Relaxed point defects in Hf3Te2 (I4/mmm)

Each is one defect in a periodic cell, named by the atoms that it adds and removes. Nearby atoms may have rearranged, and its site needn't be the most stable one. Unless it was free, the lattice is the bulk crystal's, which may come from another functional.

One Hf vacancy (Hf29Te20), relaxed in r2SCAN+D4:
49
Lattice="-5.5345 -1.8448 -9.2464 1.8448 -9.2242 9.2464 -11.069 3.6897 0" pbc="T T T"
Hf -16.549 1.824 -9.22
Hf -14.742 -0.009 -7.53
Hf -11.067 -0.031 -7.515
Te -5.53 -1.861 -6.191
Te -12.947 -1.811 -6.121
Te -9.19 -1.814 -6.121
Te -14.765 -3.697 -2.998
Te -11.076 -3.685 -2.999
Te -11.07 -0.002 -2.985
Te -7.366 -3.674 -2.865
Te -3.711 -3.672 -2.861
Te -7.36 -0.015 -2.861
Te -3.702 -0.017 -2.865
Hf -5.536 -5.563 -1.674
Hf -12.915 -5.538 -1.704
Hf -9.221 -5.523 -1.673
Hf -12.93 -1.842 -1.674
Hf -9.253 -1.844 -1.674
Hf -1.818 -1.848 -1.671
Hf -9.211 1.84 -1.672
Hf -7.376 -7.381 0.034
Hf -3.707 -7.435 0.026
Hf -11.053 -7.327 0.026
Hf -11.124 -3.675 0.024
Hf -11.073 -0.002 0.033
Hf -7.267 -3.585 0.076
Hf -3.794 -3.578 0.08
Hf -7.271 -0.111 0.079
Hf -3.804 -0.104 0.08
Hf -5.541 -9.246 1.717
Hf -12.916 -5.538 1.745
Hf -9.214 -5.518 1.715
Hf -5.535 -5.503 1.728
Hf -1.865 -5.527 1.717
Hf -9.194 -1.844 1.727
Hf -1.876 -1.846 1.731
Hf -5.535 -1.844 2.006
Te -11.056 -7.375 3.047
Te -7.377 -7.382 3.047
Te -3.705 -7.386 3.048
Te -11.076 -3.678 3.045
Te -0.001 -3.69 3.045
Te -7.413 -3.72 3.12
Te -3.658 -3.72 3.127
Te -5.528 -5.53 6.249
Te -9.22 -5.546 6.25
Te -1.842 -5.538 6.265
Hf -3.688 -7.353 7.574
Hf -0.001 -7.396 7.577

One Hf vacancy (Hf29Te20), relaxed in r2SCAN+rVV10:
49
Lattice="-5.5248 -1.8416 -9.1266 1.8416 -9.2081 9.1266 -11.0497 3.6832 0" pbc="T T T"
Hf -16.521 1.82 -9.102
Hf -14.716 -0.008 -7.415
Hf -11.048 -0.03 -7.399
Te -5.52 -1.857 -6.075
Te -12.926 -1.806 -6.009
Te -9.173 -1.81 -6.009
Te -14.739 -3.691 -2.998
Te -11.057 -3.679 -2.999
Te -11.052 -0.001 -2.985
Te -7.35 -3.664 -2.869
Te -3.71 -3.661 -2.865
Te -7.342 -0.019 -2.865
Te -3.698 -0.02 -2.871
Hf -5.526 -5.553 -1.677
Hf -12.893 -5.528 -1.706
Hf -9.203 -5.512 -1.677
Hf -12.909 -1.837 -1.678
Hf -9.236 -1.841 -1.677
Hf -1.816 -1.845 -1.674
Hf -9.193 1.835 -1.675
Hf -7.362 -7.369 0.031
Hf -3.702 -7.421 0.022
Hf -11.032 -7.315 0.022
Hf -11.105 -3.667 0.021
Hf -11.054 -0.002 0.029
Hf -7.251 -3.574 0.07
Hf -3.791 -3.568 0.074
Hf -7.256 -0.113 0.073
Hf -3.8 -0.106 0.073
Hf -5.531 -9.229 1.712
Hf -12.894 -5.528 1.74
Hf -9.198 -5.509 1.709
Hf -5.525 -5.493 1.724
Hf -1.862 -5.517 1.712
Hf -9.18 -1.841 1.723
Hf -1.872 -1.842 1.726
Hf -5.526 -1.839 2.003
Te -11.037 -7.362 3.041
Te -7.364 -7.369 3.041
Te -3.698 -7.373 3.042
Te -11.057 -3.672 3.04
Te -0.002 -3.683 3.039
Te -7.401 -3.713 3.111
Te -3.651 -3.713 3.119
Te -9.204 -5.537 6.132
Te -5.518 -5.52 6.129
Te -1.838 -5.529 6.146
Hf -0.002 -7.385 7.454
Hf -3.681 -7.34 7.451

One Te vacancy (Hf30Te19), relaxed in r2SCAN+rVV10:
49
Lattice="-5.5248 -1.8416 -9.1266 1.8416 -9.2081 9.1266 -11.0497 3.6832 0" pbc="T T T"
Hf -14.805 0.071 -7.455
Hf -11.05 0 -7.397
Te -12.921 -1.813 -6.105
Te -9.144 -1.837 -6.096
Te -12.956 1.836 -6.098
Te -14.738 -3.674 -3.026
Te -11.048 -3.684 -3.012
Te -7.361 -3.677 -3.008
Te -3.691 -3.674 -3.012
Te -11.048 -0.012 -3.023
Te -7.364 -0.009 -3.012
Te -3.701 -0.009 -3.026
Hf -12.898 -5.531 -1.721
Hf -9.202 -5.523 -1.692
Hf -5.524 -5.523 -1.684
Hf -12.895 -1.841 -1.699
Hf -9.212 -1.847 -1.682
Hf -5.53 -1.841 -1.677
Hf -1.834 -1.837 -1.712
Hf -9.21 1.846 -1.721
Hf -11.041 -7.36 -0.001
Hf -7.338 -7.382 0.011
Hf -3.687 -7.364 -0.001
Hf -11.067 -3.714 0.011
Hf -7.366 -3.684 0.021
Hf -3.668 -3.656 0.013
Hf -11.048 -0.008 -0.001
Hf -7.397 0.014 0.013
Hf -3.69 -0.001 0.001
Hf -5.452 -9.28 1.672
Hf -12.962 -5.597 1.672
Hf -9.208 -5.546 1.738
Hf -5.504 -5.525 1.734
Hf -1.843 -5.525 1.729
Hf -9.23 -1.842 1.733
Hf -5.524 -1.82 1.735
Hf -1.771 -1.768 1.669
Te -7.337 -7.397 3.02
Te -3.68 -7.43 3.029
Te -11.081 -3.711 3.02
Te -7.366 -3.682 3.035
Te -3.653 -3.654 3.021
Te -0.005 -3.619 3.029
Te -9.207 -5.529 6.058
Te -5.511 -5.523 6.101
Te -1.838 -5.523 6.115
Hf -3.683 -7.365 7.436
Hf 0.002 -7.377 7.404
Hf -9.206 -5.524 9.096
